Relaxed structures from a DFT study of P on Al's site in InAl7N8 (Cm)

They can include metastable forms and reference structures, such as a clean host or a free molecule. Learned potentials proposed many of the starting structures, and made any amorphous part.

A periodic cell (Al27In4N32P, charge +2), relaxed in r2SCAN:
64
Lattice="-5.0701 6.3149 5.4776 5.0701 6.3149 -5.4776 -5.1002 6.3149 -5.4806" pbc="T T T"
Al -0.054 11.002 -8.225
N -0.74 9.468 -7.439
Al -2.605 9.451 -7.268
P -2.522 12.632 -7.295
N -0.808 12.63 -7.311
Al -2.605 15.81 -7.268
N -2.956 12.63 -5.666
N -2.953 6.315 -5.472
N 1.91 6.315 -5.46
N 2.112 9.449 -5.455
In 0.001 9.468 -5.485
Al -0.046 6.315 -5.444
Al -5.124 9.468 -5.446
N -3.171 9.464 -5.448
Al -0.042 12.631 -5.404
Al -5.124 15.792 -5.446
N -3.171 15.797 -5.448
Al 2.559 7.859 -4.558
Al -2.543 7.883 -4.509
N -5.756 7.993 -4.479
N -5.749 10.94 -4.472
Al -2.544 11.017 -4.541
N -0.688 11.161 -4.478
Al -2.545 14.244 -4.541
N -5.749 14.321 -4.472
N -5.756 17.267 -4.479
N -0.65 7.785 -4.446
N -3.221 4.732 -2.696
Al -0.048 4.776 -2.7
Al -5.124 7.944 -2.747
N -3.221 7.899 -2.696
Al -0.048 7.855 -2.7
Al -5.106 11.043 -2.726
N -3.187 11.043 -2.744
Al -0.026 11.066 -2.73
Al -5.106 14.217 -2.726
N -3.187 14.218 -2.745
N 1.97 4.926 -2.604
N 1.97 7.707 -2.605
N -5.81 9.478 -1.962
N -0.716 12.63 -1.97
N -0.739 6.315 -1.944
Al -2.507 3.154 -1.827
N -0.569 3.173 -1.822
Al -2.615 6.315 -1.817
Al -2.507 9.477 -1.827
N -0.569 9.458 -1.822
Al -7.585 12.63 -1.834
N -5.667 12.63 -1.818
Al -2.603 12.63 -1.843
N -3.183 6.315 0.02
In -0.021 6.316 0
In -5.067 9.478 -0.008
N -2.957 9.497 0.023
In -10.131 12.63 -0.03
Al -2.511 11.087 0.92
Al -2.536 4.727 0.953
N -5.758 7.785 0.999
Al -2.536 7.904 0.953
Al -7.613 11.063 0.969
N -5.72 11.16 1.032
Al -5.096 7.88 2.748
N -3.178 4.731 2.758
N -3.178 7.901 2.758

A periodic cell (Al27In4N32P), relaxed in r2SCAN:
64
Lattice="-5.0701 6.3149 5.4776 5.0701 6.3149 -5.4776 -5.1002 6.3149 -5.4806" pbc="T T T"
Al 0.066 11.046 -8.184
N -0.743 9.506 -7.444
P -2.61 12.63 -7.424
Al -2.633 9.505 -7.291
Al -2.632 15.756 -7.291
N -3.038 12.631 -5.69
In -5.085 6.315 -5.466
N -2.976 6.316 -5.472
Al -0.033 6.316 -5.456
N 1.921 6.316 -5.458
N -3.169 9.487 -5.472
In 0.007 9.5 -5.489
N -3.169 15.774 -5.472
Al -5.116 9.451 -5.43
N 2.119 9.451 -5.449
Al -5.116 15.81 -5.43
Al -2.551 11.059 -4.575
Al -2.551 14.202 -4.575
N -0.657 7.793 -4.503
Al -2.527 7.913 -4.549
Al 2.535 7.864 -4.511
N -5.716 10.919 -4.46
N -0.677 11.186 -4.47
N -5.716 14.342 -4.46
N -5.761 7.989 -4.425
N -5.761 17.272 -4.425
N -3.093 4.6 -2.773
N -3.094 8.031 -2.773
Al -0.18 4.765 -2.713
N 1.758 4.855 -2.661
N 1.758 7.776 -2.661
Al -5.004 7.9 -2.707
Al -0.18 7.866 -2.712
Al -5.096 11.025 -2.721
N -3.182 11.071 -2.747
Al -0.016 11.07 -2.722
Al -5.096 14.236 -2.721
N -3.182 14.19 -2.747
N -0.873 6.315 -1.965
N -5.813 9.44 -1.966
N -0.703 12.63 -1.949
Al -2.487 3.111 -1.83
N -0.582 3.13 -1.798
N -4.851 6.315 -1.752
Al -2.858 6.315 -1.807
Al -2.487 9.52 -1.831
N -0.582 9.501 -1.798
Al -7.59 12.63 -1.828
N -5.67 12.63 -1.828
Al -2.593 12.63 -1.839
In -0.104 6.316 -0.041
In -5.063 9.446 -0.012
N -2.952 9.495 0.028
Al -4.957 6.315 0.084
N -3.024 6.316 0.188
Al -7.597 11.033 0.928
Al -2.489 4.712 0.994
N -5.746 7.76 1.007
Al -2.489 7.919 0.994
Al -2.536 11.082 0.966
N -5.727 11.153 0.974
N -3.169 4.717 2.785
Al -5.086 7.876 2.756
N -3.169 7.914 2.785

A periodic cell (Al27In4N32P, charge +1, atomic moments summing to 0.7 μB), relaxed in r2SCAN:
64
Lattice="-5.0701 6.3149 5.4776 5.0701 6.3149 -5.4776 -5.1002 6.3149 -5.4806" pbc="T T T"
Al 0.019 11.028 -8.195
N -0.732 9.482 -7.441
P -2.621 12.63 -7.386
Al -2.61 9.471 -7.28
Al -2.611 15.79 -7.279
N -0.264 12.63 -7.241
N -2.977 12.63 -5.701
In -5.077 6.316 -5.475
N -2.969 6.316 -5.471
Al -0.036 6.315 -5.45
N 1.919 6.316 -5.459
N -3.165 9.471 -5.459
In 0.008 9.485 -5.486
N 2.118 9.452 -5.454
N -3.166 15.789 -5.458
Al -5.117 9.459 -5.436
Al -5.117 15.803 -5.436
Al -2.531 11.032 -4.564
Al -2.531 14.228 -4.564
N -0.653 7.789 -4.476
Al -2.532 7.895 -4.528
Al 2.552 7.865 -4.536
N -5.725 10.935 -4.469
N -0.67 11.171 -4.465
N -5.724 14.327 -4.469
N -5.754 7.995 -4.443
N -5.754 17.267 -4.443
N -3.177 11.056 -2.752
N -3.176 14.205 -2.752
N -3.145 4.679 -2.725
Al -0.12 4.762 -2.709
Al -5.052 7.918 -2.717
Al -0.119 7.869 -2.709
N -3.146 7.952 -2.725
Al -5.094 11.036 -2.725
Al -0.014 11.069 -2.719
Al -5.094 14.225 -2.725
N 1.842 4.862 -2.644
N 1.842 7.769 -2.644
N -0.788 6.315 -1.956
N -5.804 9.464 -1.964
N -0.704 12.63 -1.951
Al -2.492 3.133 -1.828
N -0.575 3.148 -1.807
Al -2.691 6.315 -1.813
Al -2.493 9.498 -1.828
N -0.575 9.482 -1.807
Al -7.582 12.63 -1.828
N -5.662 12.631 -1.824
Al -2.592 12.63 -1.842
In -0.051 6.315 -0.023
In -5.063 9.461 -0.01
N -2.953 9.494 0.024
Al -5.026 6.315 0.082
N -3.092 6.316 0.086
Al -7.603 11.051 0.949
Al -2.519 11.082 0.941
Al -2.505 4.721 0.969
N -5.74 7.774 1.013
Al -2.505 7.911 0.969
N -5.724 11.156 1.001
N -3.165 4.729 2.768
Al -5.084 7.876 2.758
N -3.165 7.902 2.768

A periodic cell (Al27In4N32P, charge +2), relaxed in r2SCAN:
64
Lattice="-5.0701 6.3149 5.4776 5.0701 6.3149 -5.4776 -5.1002 6.3149 -5.4806" pbc="T T T"
Al -0.041 11.031 -8.2
N -0.733 9.465 -7.43
Al -2.603 9.441 -7.332
Al -2.517 12.627 -7.309
N -0.58 12.64 -7.301
Al -2.618 15.79 -7.309
Al -0.047 6.301 -5.452
In 0.007 9.492 -5.494
N 2.099 9.471 -5.453
In -5.088 12.633 -5.491
N -2.972 12.599 -5.476
N -3.164 15.82 -5.456
N 1.882 6.325 -5.432
N -2.966 6.485 -5.367
Al -0.035 12.64 -5.442
Al -5.119 15.787 -5.441
N -3.096 9.285 -5.345
N -0.853 7.814 -4.465
P -2.534 7.883 -4.523
Al 2.524 7.892 -4.514
N -5.781 7.988 -4.472
N -5.741 10.935 -4.472
Al -2.519 11.069 -4.479
N -0.654 11.158 -4.459
Al -2.553 14.205 -4.525
N -5.752 14.319 -4.468
N -5.76 17.252 -4.466
N -3.132 7.901 -2.921
Al -5.139 7.904 -2.751
N -3.195 4.709 -2.707
Al -0.016 4.75 -2.715
N 1.899 4.73 -2.688
Al -0.041 7.887 -2.693
N 1.863 7.878 -2.722
Al -5.112 11.038 -2.721
N -3.196 11.041 -2.71
Al -0.004 11.079 -2.715
Al -5.096 14.227 -2.73
N -3.186 14.226 -2.712
N -0.724 6.319 -1.973
N -5.791 9.462 -1.973
N -0.72 12.63 -1.954
Al -2.502 3.146 -1.817
N -0.568 3.157 -1.796
Al -2.593 6.274 -1.834
Al -2.483 9.519 -1.835
N -0.584 9.481 -1.821
N -5.678 12.638 -1.801
Al -2.617 12.642 -1.817
Al -7.577 12.667 -1.841
N -3.151 6.328 0.001
In -5.09 9.474 -0.004
N -2.972 9.461 -0.024
In -0.026 12.624 -0.002
Al -0.071 3.131 0.052
Al -2.53 7.896 0.941
Al -2.529 4.75 0.962
N -5.748 7.785 1.013
Al -7.615 11.047 0.992
Al -2.548 11.038 0.957
N -5.751 11.179 1.017
N -3.158 4.782 2.797
Al -5.097 7.877 2.752
N -3.179 7.876 2.76

A periodic cell (Al27In4N32P), relaxed in r2SCAN:
64
Lattice="-5.0701 6.3149 5.4776 5.0701 6.3149 -5.4776 -5.1002 6.3149 -5.4806" pbc="T T T"
Al -0.046 11.021 -8.197
N -0.768 9.464 -7.422
Al 2.516 9.443 -7.28
Al -2.679 9.569 -7.333
Al -2.516 12.634 -7.32
N -0.585 12.63 -7.312
Al -2.603 15.791 -7.29
N -3.479 10.062 -5.769
In -5.06 6.349 -5.475
N 1.932 6.32 -5.481
N -2.934 12.766 -5.488
In -0.095 9.408 -5.449
N 2.032 9.464 -5.441
In -5.028 12.561 -5.445
Al -0.066 12.62 -5.442
Al -5.11 15.773 -5.439
N -3.158 15.818 -5.443
N -2.904 6.333 -5.337
Al -2.588 11.122 -4.59
P -2.411 7.779 -4.454
Al 2.544 7.899 -4.527
N -5.744 8.038 -4.492
N -0.691 11.137 -4.459
N -5.748 14.299 -4.47
Al -2.532 14.258 -4.506
N -5.719 17.264 -4.489
N -0.67 7.63 -4.374
N -5.868 10.964 -4.413
N 1.92 4.813 -2.842
N -3.101 7.794 -2.772
Al -5.096 7.893 -2.761
N -3.205 4.687 -2.686
Al 0.013 4.719 -2.696
N 1.91 7.894 -2.722
Al -5.121 11.021 -2.727
N -3.195 11.024 -2.742
Al -0.03 11.06 -2.711
Al -5.124 14.22 -2.72
N -3.214 14.216 -2.714
Al 0.02 7.825 -2.639
N -5.772 9.443 -1.955
N -0.673 3.133 -1.853
N -0.7 6.27 -1.91
Al -2.477 9.468 -1.871
N -0.712 12.62 -1.943
Al -2.577 6.228 -1.772
N -0.57 9.446 -1.823
N -5.668 12.62 -1.784
Al -2.609 12.627 -1.85
Al -7.573 12.664 -1.802
Al -0.088 3.252 -0.006
N -3.189 6.313 0.042
In -5.042 9.437 0.001
N -2.933 9.45 -0.04
Al -5.058 12.539 0.04
Al -2.499 11.054 0.893
Al -2.606 4.745 0.992
N -5.726 7.776 1.029
Al -2.524 7.882 0.958
Al -7.587 10.999 1.021
N -5.721 11.111 1.025
N -3.192 4.777 2.833
Al -5.099 7.88 2.77
N -3.176 7.896 2.79

A periodic cell (Al27In4N32P, charge +1, atomic moments summing to 0.7 μB), relaxed in r2SCAN:
64
Lattice="-5.0701 6.3149 5.4776 5.0701 6.3149 -5.4776 -5.1002 6.3149 -5.4806" pbc="T T T"
Al -0.039 11.027 -8.198
N -0.746 9.467 -7.431
Al -2.639 9.515 -7.338
Al -2.518 12.637 -7.318
N -0.585 12.637 -7.308
Al -2.611 15.792 -7.3
N -3.282 9.727 -5.589
In -5.095 6.337 -5.478
N 1.908 6.324 -5.458
In -0.064 9.456 -5.469
In -5.073 12.615 -5.461
N -2.968 12.687 -5.488
N -3.165 15.807 -5.452
N 2.05 9.467 -5.447
Al -0.048 12.631 -5.442
Al -5.118 15.786 -5.44
N -2.928 6.366 -5.342
P -2.473 7.762 -4.451
Al 2.536 7.901 -4.526
N -5.757 8.024 -4.487
Al -2.558 11.105 -4.546
N -0.673 11.157 -4.455
Al -2.544 14.227 -4.519
N -5.755 14.319 -4.466
N -5.739 17.266 -4.477
N -0.766 7.704 -4.411
N -5.808 10.956 -4.45
N 1.903 4.78 -2.766
N -3.111 7.823 -2.82
Al -5.12 7.899 -2.759
N -3.196 4.694 -2.695
Al -0.008 4.737 -2.719
Al -0.006 7.854 -2.659
N 1.889 7.889 -2.726
Al -5.113 11.029 -2.73
N -3.193 11.033 -2.728
Al -0.017 11.073 -2.712
Al -5.108 14.227 -2.723
N -3.198 14.219 -2.715
N -5.781 9.453 -1.967
N -0.709 6.291 -1.938
Al -2.478 9.496 -1.852
N -0.713 12.629 -1.945
Al -2.529 3.134 -1.806
N -0.622 3.156 -1.825
Al -2.581 6.237 -1.787
N -0.577 9.464 -1.823
N -5.672 12.629 -1.796
Al -2.61 12.633 -1.835
Al -7.574 12.665 -1.823
Al -0.052 3.204 0.018
N -3.168 6.319 0.029
In -5.062 9.45 -0.008
N -2.952 9.46 -0.031
Al -5.085 12.569 0.026
Al -2.524 11.051 0.928
Al -2.572 4.742 0.977
N -5.737 7.781 1.021
Al -2.53 7.893 0.953
Al -7.598 10.997 1.009
N -5.735 11.137 1.013
N -3.174 4.78 2.815
Al -5.097 7.884 2.763
N -3.176 7.887 2.776

A periodic cell (Al27In4N32P, charge +2), relaxed in r2SCAN:
64
Lattice="-5.0701 6.3149 5.4776 5.0701 6.3149 -5.4776 -5.1002 6.3149 -5.4806" pbc="T T T"
Al -0.013 11.019 -8.245
N -0.731 9.505 -7.429
N -0.563 12.819 -7.407
Al -2.624 9.479 -7.306
Al -2.57 12.654 -7.32
Al -2.659 15.763 -7.311
N -2.991 6.313 -5.472
In 0.017 9.468 -5.478
N 2.142 9.452 -5.452
N -2.961 12.634 -5.49
N -3.156 15.787 -5.467
Al -0.039 6.315 -5.434
N 1.928 6.327 -5.438
Al -5.101 9.499 -5.43
N -3.175 9.476 -5.446
Al -2.566 7.896 -4.577
N -0.704 7.788 -4.459
Al 2.507 7.885 -4.496
N -5.752 10.939 -4.459
Al -2.534 11.06 -4.536
N -0.653 11.18 -4.494
Al -2.552 14.211 -4.518
N -5.747 14.316 -4.466
N -5.76 17.257 -4.479
N -5.69 7.982 -4.283
N -3.193 4.713 -2.714
Al -0.029 4.756 -2.714
N 1.899 4.768 -2.709
P -5.094 7.915 -2.726
N -3.388 7.912 -2.723
Al -0.042 7.879 -2.725
N 1.869 7.88 -2.715
Al -5.076 11.044 -2.746
N -3.183 11.039 -2.721
Al -0.019 11.071 -2.732
Al -5.105 14.231 -2.719
N -3.192 14.229 -2.713
N -0.762 6.328 -1.967
N -5.727 9.302 -2.031
N -0.718 12.638 -1.952
Al -2.499 3.144 -1.819
N -0.575 3.15 -1.784
Al -2.634 6.276 -1.805
Al -2.518 9.521 -1.804
N -0.613 9.468 -1.831
Al -7.585 12.626 -1.829
N -5.663 12.6 -1.81
Al -2.611 12.644 -1.823
N -3.159 6.315 0.028
In 0.012 6.318 -0.014
In -5.065 9.466 0.018
N -2.969 9.472 0.008
Al -0.025 9.464 0.028
In 0.014 12.608 -0.016
Al -5.082 6.356 0.072
Al -7.618 11.049 0.947
Al -2.529 4.733 0.961
N -5.743 7.798 1.024
Al -2.522 7.897 0.963
Al -2.538 11.053 0.957
N -5.74 11.152 1.006
N -3.156 4.735 2.774
Al -5.076 7.882 2.766
N -3.162 7.877 2.768

A periodic cell (Al27In4N32P), relaxed in r2SCAN:
64
Lattice="-5.0701 6.3149 5.4776 5.0701 6.3149 -5.4776 -5.1002 6.3149 -5.4806" pbc="T T T"
Al -0.033 11.074 -8.214
N -0.723 9.508 -7.447
N -0.72 12.747 -7.36
Al -2.61 9.466 -7.3
Al -2.663 12.653 -7.322
Al -2.817 15.766 -7.314
N -2.979 6.33 -5.464
In -5.092 6.35 -5.46
In 0.033 9.522 -5.503
N 2.132 9.481 -5.471
N -2.962 12.626 -5.453
N -3.171 9.448 -5.438
Al -5.128 9.463 -5.42
In -5.063 12.629 -5.437
Al -5.09 15.816 -5.409
N -3.157 15.794 -5.417
N -0.537 7.774 -4.613
Al -2.416 7.89 -4.54
Al 2.376 7.883 -4.487
N -5.752 10.923 -4.458
Al -2.55 11.038 -4.514
N -0.668 11.19 -4.473
Al -2.537 14.213 -4.515
N -5.753 14.332 -4.463
N -5.744 17.285 -4.459
N -5.878 7.993 -4.338
N -3.187 4.749 -2.703
Al 0.023 4.691 -2.727
N 1.918 4.72 -2.727
P -5.244 7.946 -2.726
N -2.352 7.925 -2.709
Al -0.304 7.86 -2.727
N 1.74 7.869 -2.707
Al -5.112 10.996 -2.736
N -3.192 11.01 -2.699
Al 0.007 11.117 -2.72
Al -5.103 14.23 -2.717
N -3.188 14.228 -2.707
N -5.955 9.37 -2.015
N -0.605 6.172 -1.892
N -0.713 12.66 -1.943
N -0.572 3.115 -1.794
Al -2.494 3.162 -1.823
Al -2.482 6.316 -1.825
Al -2.376 9.5 -1.808
Al -7.579 12.629 -1.824
N -5.66 12.589 -1.838
Al -2.602 12.627 -1.827
N -0.458 9.592 -1.748
In -5.077 9.456 -0.067
N -3.159 6.325 0.001
Al -5.112 6.352 0.024
N -2.965 9.473 -0.007
Al -5.059 12.59 -0.002
N -3.129 12.598 0.015
Al -2.526 4.747 0.948
Al -2.53 7.899 0.942
N -5.726 7.803 1.012
Al -2.518 11.038 0.951
Al -7.606 11.064 0.961
N -5.72 11.133 0.996
N -3.163 4.785 2.747
Al -5.069 7.876 2.755
N -3.154 7.874 2.761

A periodic cell (Al27In4N32P, charge -2), relaxed in r2SCAN:
64
Lattice="-5.0701 6.3149 5.4776 5.0701 6.3149 -5.4776 -5.1002 6.3149 -5.4806" pbc="T T T"
Al -0.06 11.003 -8.17
N -0.725 9.386 -7.478
Al -2.594 9.472 -7.339
Al -2.54 12.593 -7.288
Al -2.837 15.776 -7.302
N -0.761 12.263 -7.099
N -2.974 6.34 -5.468
N 1.931 6.297 -5.463
N -3.122 9.485 -5.485
N 2.079 9.501 -5.471
In -0.022 9.557 -5.531
Al -0.072 12.595 -5.456
In -5.096 6.38 -5.375
Al -5.087 9.523 -5.383
N -3.012 12.644 -5.425
Al -5.114 15.819 -5.399
N -3.191 15.797 -5.402
N -0.528 7.776 -4.62
Al -2.405 7.918 -4.571
Al 2.387 7.9 -4.478
N -5.901 8.085 -4.466
N -5.795 11.011 -4.512
Al -2.533 11.068 -4.512
Al -2.549 14.211 -4.513
N -5.773 14.335 -4.477
N -0.674 11.158 -4.378
N -5.766 17.276 -4.449
P -5.042 8.522 -2.951
Al 0.004 4.692 -2.755
N 1.882 4.707 -2.757
Al -5.069 10.982 -2.806
N -3.189 4.725 -2.723
N 1.779 7.843 -2.683
N -2.386 7.926 -2.74
Al -0.301 7.851 -2.742
N -3.14 11.088 -2.692
Al -0.015 11.123 -2.667
Al -5.092 14.179 -2.739
N -3.175 14.236 -2.704
N -6.063 9.622 -1.974
N -0.66 6.175 -1.944
N -5.653 12.591 -1.864
N -0.692 12.682 -1.886
N -0.572 3.137 -1.801
Al -2.491 3.173 -1.812
Al -2.558 6.32 -1.844
Al -2.411 9.515 -1.844
Al -7.575 12.621 -1.84
Al -2.575 12.66 -1.81
N -0.479 9.567 -1.737
In -5.111 9.41 -0.117
N -3.173 6.336 0.003
In 0.012 6.353 -0.031
N -2.987 9.476 -0.033
Al -5.067 12.588 -0.031
Al -2.554 4.766 0.947
Al -2.549 7.9 0.926
Al -2.543 11.043 0.943
N -5.739 7.779 1.016
Al -7.606 11.062 0.956
N -5.724 11.123 0.964
N -3.21 4.798 2.748
N -3.167 7.87 2.745
Al -5.075 7.886 2.764

A periodic cell (Al27In4N32P, charge -4), relaxed in r2SCAN:
64
Lattice="-5.0701 6.3149 5.4776 5.0701 6.3149 -5.4776 -5.1002 6.3149 -5.4806" pbc="T T T"
Al -0.011 10.923 -8.2
N -0.73 9.318 -7.507
Al -2.579 9.511 -7.337
Al -2.459 12.664 -7.31
Al -2.68 15.802 -7.325
N -0.753 11.773 -6.769
N -2.956 6.333 -5.462
N 1.92 6.316 -5.452
N -3.135 9.533 -5.49
In -0.051 9.613 -5.542
N 2.045 9.558 -5.486
N -2.998 12.681 -5.444
Al -5.096 15.806 -5.408
N -3.176 15.791 -5.413
Al -0.016 12.568 -5.297
In -5.084 6.426 -5.229
N -0.587 7.811 -4.616
Al -2.456 7.948 -4.577
Al 2.49 7.959 -4.496
N -5.719 11.025 -4.51
Al -2.534 11.098 -4.503
Al -2.531 14.226 -4.504
N -5.74 14.313 -4.488
N -5.78 17.233 -4.453
N -0.698 11.131 -4.249
Al -0.009 4.769 -2.789
Al -0.256 7.919 -2.766
N -2.597 8.039 -2.776
Al -5.063 14.166 -2.756
N -3.162 4.69 -2.749
N 1.892 4.771 -2.741
N 1.735 7.919 -2.716
Al -5.105 11.078 -2.747
N -3.184 11.094 -2.688
N -3.15 14.235 -2.693
Al 0.007 11.116 -2.588
P -5.352 7.052 -2.215
N -0.759 6.264 -2.001
N -0.559 3.212 -1.862
Al -2.727 6.408 -1.892
N -5.991 9.803 -1.923
Al -2.47 3.188 -1.805
Al -2.43 9.546 -1.817
Al -7.57 12.637 -1.82
N -5.656 12.666 -1.849
Al -2.547 12.661 -1.783
N -0.669 12.668 -1.832
N -0.519 9.556 -1.714
In -5.087 9.31 -0.204
In 0.013 6.361 -0.108
Al -0.001 3.231 -0.001
N -2.97 9.477 0.004
Al -5.077 12.615 -0.016
N -3.133 6.332 0.065
N -0.798 1.862 0.766
Al -7.555 11.053 0.931
N -5.686 11.119 0.944
Al -2.553 11.062 0.948
Al -2.505 4.76 0.967
Al -2.522 7.911 0.955
N -5.739 7.771 1.09
N -3.199 4.821 2.751
Al -5.077 7.895 2.818
N -3.169 7.897 2.768

A periodic cell (Al27In4N32P, charge -3, atomic moments summing to 0.5 μB), relaxed in r2SCAN:
64
Lattice="-5.0701 6.3149 5.4776 5.0701 6.3149 -5.4776 -5.1002 6.3149 -5.4806" pbc="T T T"
Al -0.046 11.013 -8.165
N -0.719 9.383 -7.489
Al -2.587 9.478 -7.342
Al -2.543 12.602 -7.285
Al -2.881 15.77 -7.32
N -0.772 12.24 -7.074
N -2.953 6.326 -5.472
N 1.913 6.298 -5.464
N -3.109 9.5 -5.492
N 2.039 9.523 -5.478
In -0.059 9.561 -5.527
Al -5.088 9.51 -5.367
Al -0.061 12.609 -5.448
N -3.01 12.658 -5.425
Al -5.137 15.833 -5.394
N -3.208 15.796 -5.408
In -5.079 6.437 -5.329
N -0.547 7.766 -4.627
Al -2.447 7.914 -4.539
Al 2.347 7.912 -4.49
N -5.977 8.112 -4.491
N -5.79 11.009 -4.512
Al -2.529 11.084 -4.511
Al -2.541 14.226 -4.517
N -5.75 14.323 -4.471
N -0.673 11.172 -4.37
N -5.747 17.308 -4.438
P -4.945 8.485 -2.956
Al 0.008 4.673 -2.778
Al -5.063 10.933 -2.797
N -3.176 4.727 -2.728
N 1.887 4.716 -2.746
Al -0.317 7.849 -2.739
N 1.738 7.83 -2.691
N -2.331 7.925 -2.713
N -3.122 11.116 -2.701
Al -0.035 11.135 -2.651
Al -5.082 14.168 -2.735
N -3.168 14.246 -2.701
N -6.14 9.576 -2.067
N -0.655 6.151 -1.953
N -5.653 12.574 -1.874
N -0.685 12.698 -1.863
N -0.57 3.138 -1.797
Al -2.491 3.18 -1.803
Al -2.551 6.322 -1.841
Al -2.476 9.507 -1.82
Al -7.574 12.613 -1.839
Al -2.566 12.67 -1.801
N -0.491 9.579 -1.732
In -5.051 9.354 -0.246
N -3.159 6.342 0.012
In 0.016 6.342 -0.038
N -2.904 9.496 0.037
Al -5.084 12.566 -0.034
Al -2.527 7.906 0.945
Al -7.589 11.044 0.941
N -5.706 11.069 0.932
Al -2.554 4.762 0.956
N -5.734 7.796 1.014
Al -2.524 11.067 0.96
N -3.235 4.813 2.745
Al -5.076 7.892 2.762
N -3.163 7.871 2.757

A periodic cell (Al27In4N32P, charge -1, atomic moments summing to 0.5 μB), relaxed in r2SCAN:
64
Lattice="-5.0701 6.3149 5.4776 5.0701 6.3149 -5.4776 -5.1002 6.3149 -5.4806" pbc="T T T"
Al -0.05 11.036 -8.173
N -0.731 9.431 -7.462
Al -2.605 9.469 -7.326
Al -2.544 12.613 -7.297
Al -2.825 15.772 -7.312
N -0.707 12.418 -7.171
N -2.984 6.341 -5.463
Al -5.113 9.523 -5.459
N -3.155 9.471 -5.465
In -0.012 9.547 -5.517
N 2.087 9.5 -5.477
Al -0.06 12.609 -5.455
In -5.075 12.662 -5.49
In -5.102 6.372 -5.409
N -2.993 12.633 -5.435
Al -5.101 15.822 -5.399
N -3.169 15.795 -5.416
N -0.539 7.78 -4.601
Al -2.419 7.908 -4.547
Al 2.361 7.9 -4.491
N -5.915 8.088 -4.469
N -5.765 10.975 -4.491
Al -2.547 11.055 -4.51
Al -2.545 14.207 -4.517
N -5.767 14.338 -4.472
N -0.681 11.165 -4.401
N -5.758 17.284 -4.45
P -5.124 8.384 -2.958
Al 0.013 4.698 -2.756
Al -5.097 11.049 -2.771
N -3.185 4.728 -2.72
N 1.897 4.715 -2.742
N 1.78 7.847 -2.691
N -2.404 7.919 -2.712
Al -0.295 7.852 -2.726
N -3.179 11.045 -2.692
Al -0.005 11.119 -2.685
Al -5.101 14.21 -2.731
N -3.185 14.227 -2.708
N -6.003 9.546 -2.015
N -0.644 6.172 -1.928
N -0.706 12.673 -1.908
N -0.583 3.134 -1.822
Al -2.505 3.168 -1.824
Al -2.532 6.306 -1.829
Al -2.393 9.505 -1.819
Al -7.591 12.635 -1.831
N -5.67 12.612 -1.845
Al -2.591 12.643 -1.818
N -0.47 9.571 -1.741
In -5.097 9.428 -0.095
N -3.159 6.325 0.012
N -2.982 9.475 -0.019
Al -5.07 12.597 -0.013
N -3.142 12.609 0.014
Al -2.541 4.758 0.948
Al -2.544 7.896 0.934
N -5.735 7.785 1.007
Al -2.535 11.043 0.95
Al -7.611 11.065 0.958
N -5.727 11.129 0.965
N -3.187 4.791 2.752
Al -5.08 7.88 2.751
N -3.171 7.876 2.752

A periodic cell (Al27In4N32P, charge +1, atomic moments summing to 0.7 μB), relaxed in r2SCAN:
64
Lattice="-5.0701 6.3149 5.4776 5.0701 6.3149 -5.4776 -5.1002 6.3149 -5.4806" pbc="T T T"
Al -0.044 10.968 -8.192
N -0.74 9.415 -7.43
Al -2.623 9.47 -7.32
Al -2.524 12.583 -7.281
Al -2.635 15.77 -7.316
N -0.659 12.4 -7.176
N -2.984 6.326 -5.468
Al -5.09 9.543 -5.474
N -3.164 9.493 -5.462
In 0.002 9.488 -5.485
N 2.128 9.464 -5.456
N -3.011 12.632 -5.46
N -3.149 15.788 -5.47
In -5.085 6.312 -5.447
Al -0.03 6.32 -5.442
N 1.938 6.334 -5.436
Al -0.045 12.596 -5.406
Al -5.118 15.784 -5.44
Al -2.541 7.918 -4.583
N -0.676 7.791 -4.463
Al 2.522 7.9 -4.493
N -5.75 10.97 -4.482
Al -2.538 11.069 -4.523
Al -2.556 14.202 -4.524
N -5.755 14.321 -4.47
N -5.76 17.252 -4.463
N -5.681 8.073 -4.371
N -0.665 11.142 -4.413
P -5.076 8.049 -2.783
N -3.323 7.986 -2.761
Al -5.066 11.103 -2.767
N -3.197 4.707 -2.727
N 1.863 4.742 -2.72
Al -0.046 4.757 -2.741
Al -0.018 7.879 -2.727
N 1.91 7.858 -2.697
N -3.175 11.061 -2.709
Al -0.006 11.069 -2.692
Al -5.099 14.207 -2.729
N -3.184 14.228 -2.713
N -5.724 9.453 -2.057
N -0.784 6.333 -1.997
N -0.703 12.643 -1.92
Al -2.505 3.153 -1.824
N -0.587 3.16 -1.812
Al -2.674 6.296 -1.826
Al -2.496 9.534 -1.81
N -0.588 9.464 -1.81
Al -7.586 12.633 -1.828
N -5.664 12.619 -1.811
Al -2.592 12.653 -1.815
N -3.163 6.319 0.026
In -0.012 6.34 -0.049
In -5.073 9.447 -0.007
N -2.972 9.476 0.001
Al -7.619 11.052 0.945
Al -2.529 4.744 0.954
N -5.747 7.776 1.012
Al -2.533 7.896 0.956
N -5.741 11.149 0.978
Al -2.541 11.052 0.964
N -3.151 4.742 2.775
Al -5.085 7.878 2.758
N -3.176 7.87 2.76
